Relaxed structures: In0.875Ga0.125As/In0.4375Ga0.5625As0.3125Sb0.6875 on InAs0.8125Sb0.1875(110)

Each layer is strained to the substrate's lattice, and an alloy is one quasirandom cell.

Bulk In0.875Ga0.125As, strained in its (110) plane (16 As, 2 Ga and 14 In atoms), relaxed in r2SCAN+rVV10:
32
Lattice="8.7243 0 0 0 12.338 0 0 0 8.4107" pbc="T T T"
As 2.191 4.644 1.041
In 4.381 6.173 1.028
In 8.704 6.184 1.027
As 6.543 10.725 0.958
In 4.379 12.286 1.037
In 8.704 12.292 1.033
As 6.533 4.614 1.051
As 2.177 10.811 1.053
As 8.717 1.53 3.153
In 2.202 3.042 3.173
In 6.527 3.031 3.172
As 4.36 7.727 3.152
As 0.003 7.756 3.163
In 2.2 9.264 3.178
In 6.525 9.257 3.173
As 4.376 1.44 3.251
As 6.543 4.642 5.256
As 2.182 4.672 5.268
In 4.382 6.18 5.279
In 8.705 6.186 5.277
As 6.445 10.813 5.345
As 2.281 10.898 5.26
Ga 4.376 12.304 5.28
In 8.709 12.293 5.274
As 4.363 1.468 7.269
In 2.201 3.045 7.342
In 6.525 3.037 7.342
As 8.62 7.847 7.344
In 2.198 9.263 7.339
Ga 6.52 9.282 7.338
As 0.001 1.558 7.359
As 4.463 7.818 7.359

Bulk In0.4375Ga0.5625As0.3125Sb0.6875, strained in its (110) plane (5 As, 9 Ga, 7 In and 11 Sb atoms), relaxed in r2SCAN+rVV10:
32
Lattice="8.7243 0 0 0 12.338 0 0 0 8.6822" pbc="T T T"
Ga 4.386 12.301 1.042
Sb 6.424 4.491 1.083
In 8.697 6.12 1.109
As 2.326 10.907 1.086
In 8.694 12.194 1.13
Sb 2.299 4.614 1.183
Ga 4.392 6.212 1.213
As 6.388 10.805 1.195
As 4.451 7.711 3.244
Sb 8.629 7.916 3.231
Ga 6.374 9.306 3.183
Sb 4.347 1.473 3.251
Sb 0.022 1.59 3.32
Ga 2.235 3.04 3.256
Ga 6.496 3.004 3.272
In 2.336 9.381 3.267
Sb 2.304 4.64 5.326
Ga 4.407 6.234 5.284
Sb 6.5 10.876 5.33
Sb 6.413 4.517 5.429
In 8.681 6.155 5.396
As 2.232 10.988 5.421
Ga 0.071 12.293 5.383
Ga 4.306 0.044 5.496
Sb 8.637 1.487 7.531
As 4.436 1.36 7.621
Ga 6.375 2.925 7.583
In 2.328 2.978 7.596
Sb 4.351 7.582 7.591
Sb 0.032 7.807 7.612
In 2.268 9.442 7.576
In 6.477 9.354 7.678

A superlattice of the two layers (42 As, 22 Ga, 42 In and 22 Sb atoms), relaxed in r2SCAN:
128
Lattice="8.7243 0 0 0 12.338 0 0 0 34.1859" pbc="T T T"
As 6.511 4.434 0.963
In 4.366 6.017 1.047
In 4.38 0.014 1.09
As 2.2 4.502 1.141
In 8.71 5.979 1.147
As 2.208 10.838 1.058
As 6.526 10.808 1.138
In 8.718 12.286 1.108
As 4.37 7.643 3.134
In 2.207 9.19 3.135
As 8.718 1.483 3.24
In 6.521 2.963 3.178
As 8.717 7.679 3.191
In 6.518 9.192 3.232
As 4.372 1.401 3.347
In 2.204 2.957 3.284
As 2.177 4.637 5.329
As 6.544 4.596 5.254
In 4.381 6.135 5.306
In 8.701 6.149 5.332
As 2.277 10.802 5.258
Ga 4.37 12.215 5.332
In 8.704 12.205 5.324
As 6.439 10.73 5.413
As 4.357 1.397 7.309
In 6.52 2.973 7.34
As 8.723 1.488 7.397
In 2.199 2.981 7.381
As 4.457 7.751 7.411
As 8.613 7.795 7.4
In 2.195 9.202 7.369
Ga 6.509 9.217 7.408
As 6.533 10.66 9.434
As 6.527 4.545 9.473
As 2.186 4.583 9.483
In 4.377 6.108 9.5
In 8.697 6.114 9.469
As 2.176 10.745 9.501
In 4.374 12.228 9.499
In 8.698 12.226 9.487
As 8.711 1.469 11.602
In 2.193 2.987 11.607
In 6.523 2.977 11.605
As 8.722 7.676 11.603
In 2.196 9.184 11.623
In 6.521 9.177 11.637
As 4.368 1.394 11.705
As 4.357 7.642 11.654
As 2.174 4.595 13.715
As 6.538 4.572 13.71
In 8.701 6.131 13.734
As 2.281 10.828 13.698
Ga 4.368 12.223 13.707
In 8.704 12.225 13.716
In 4.372 6.104 13.806
As 6.429 10.754 13.789
As 4.369 1.302 15.749
As 8.611 7.912 15.712
As 8.72 1.487 15.8
In 2.239 2.924 15.756
In 6.489 2.927 15.768
In 2.233 9.251 15.824
Ga 6.47 9.272 15.81
As 4.462 7.743 15.921
In 8.697 6.315 17.797
Ga 4.38 12.235 17.807
Sb 2.3 4.756 17.896
As 6.412 10.727 17.851
As 2.293 10.875 17.909
In 8.686 12.215 17.883
Sb 6.446 4.665 17.988
Ga 4.413 6.373 17.997
Ga 6.392 9.362 19.945
Sb 4.348 1.516 19.976
Ga 2.239 3.134 19.962
Sb 8.644 7.973 20.028
Sb 0.028 1.65 20.062
Ga 6.499 3.067 20.086
As 4.448 7.794 20.067
In 2.329 9.446 20.13
Sb 2.32 4.673 22.088
Ga 4.411 6.287 22.069
Sb 6.506 10.965 22.077
Ga 0.079 0.046 22.156
Sb 6.408 4.561 22.249
In 8.69 6.179 22.164
As 2.236 11.08 22.239
Ga 4.31 0.136 22.264
Sb 8.639 1.563 24.311
As 4.442 1.43 24.405
In 2.333 3.045 24.384
Ga 6.377 2.992 24.402
Sb 4.353 7.649 24.358
Sb 0.035 7.855 24.375
In 6.485 9.419 24.424
In 2.265 9.504 24.37
Ga 4.392 0.019 26.497
Sb 6.431 4.558 26.576
In 8.704 6.195 26.583
As 6.399 10.867 26.633
As 2.328 10.973 26.553
In 8.7 12.264 26.586
Sb 2.306 4.679 26.659
Ga 4.399 6.279 26.652
Ga 6.38 9.387 28.635
Sb 4.352 1.519 28.715
Ga 2.241 3.095 28.737
As 4.456 7.792 28.656
Sb 8.634 7.994 28.71
In 2.339 9.456 28.733
Sb 0.024 1.65 28.787
Ga 6.496 3.059 28.759
Ga 4.414 6.315 30.667
Sb 2.314 4.718 30.792
Sb 6.509 10.931 30.812
Ga 0.072 0.02 30.854
Sb 6.413 4.594 30.895
In 8.684 6.212 30.856
As 2.228 11.055 30.895
Ga 4.312 0.12 30.984
Sb 4.34 7.664 32.936
Sb 8.645 1.559 32.998
In 2.209 9.461 33.013
As 4.433 1.53 33.058
Ga 6.418 3.04 33.081
In 2.289 3.099 33.1
In 6.527 9.354 33.136
Sb 0.037 7.732 33.163
